Relaxed point defects in Y4AuS2 (Cmcm)

Each is one defect in a periodic cell, named by the atoms that it adds and removes. Nearby atoms may have rearranged, and its site needn't be the most stable one. Unless it was free, the lattice is the bulk crystal's, which may come from another functional.

One S vacancy (Au10S19Y40), relaxed in r2SCAN:
69
Lattice="-9.7059 -6.4073 0 0 -12.8145 0 0 -25.6291 13.6088" pbc="T T T"
Y -7.796 -12.854 0.037
Y -1.91 -6.447 0.037
S -5.82 -14.572 0.819
S -1.928 -14.567 0.814
S -7.778 -8.159 0.814
S -3.886 -8.165 0.819
Y -3.878 -16.33 1.646
Y -5.828 -9.923 1.646
Y 0 -3.552 1.649
Y -7.787 -16.32 1.659
Y -1.919 -9.912 1.659
Au -7.761 -24.197 3.417
Y -7.772 -19.966 3.398
Y -3.89 -19.984 3.399
Au -5.831 -17.768 3.377
Au -1.944 -17.79 3.417
Y -5.816 -13.577 3.399
Y -1.934 -13.559 3.398
Au -3.875 -11.361 3.377
Au 0 -11.344 3.371
Y 0 -7.154 3.371
Y -5.82 -22.745 5.144
Y -1.939 -22.738 5.15
Y -7.767 -16.331 5.15
Y -3.885 -16.337 5.144
Y 0 -16.331 5.151
S -5.821 -27.382 5.991
S -7.764 -20.972 5.988
S -3.885 -20.975 5.991
S 0 -20.975 5.982
S -1.942 -14.565 5.988
Y -7.767 -25.624 6.786
Y -3.883 -25.628 6.814
Y 0 -25.632 6.824
Y -5.823 -19.221 6.814
Y -1.939 -19.217 6.786
S -7.765 -30.276 7.619
S -5.828 -23.871 7.617
S -1.941 -23.869 7.619
S -3.878 -17.464 7.617
S 0 -17.469 7.618
Y -5.821 -28.511 8.462
Y -1.937 -28.511 8.462
Y -7.769 -22.104 8.462
Y -3.884 -22.104 8.462
Y 0 -22.1 8.465
Au -5.826 -33.469 10.21
Y -7.762 -31.266 10.214
Y -3.875 -31.281 10.204
Y 0 -31.293 10.21
Au -7.757 -27.085 10.219
Au -3.88 -27.062 10.21
Au 0 -27.054 10.208
Y -5.831 -24.873 10.204
Y -1.944 -24.859 10.214
Au -1.948 -20.677 10.219
Y -7.772 -34.928 11.957
Y -3.897 -34.935 11.97
Y 0 -34.886 11.976
Y -5.809 -28.527 11.97
Y -1.933 -28.521 11.957
S -5.854 -36.717 12.805
S -1.947 -36.682 12.797
S -7.759 -30.275 12.797
S -3.852 -30.31 12.805
S 0 -30.304 12.791
Y -3.884 -38.447 13.606
Y -5.821 -32.04 13.606
Y 0 -25.616 13.589
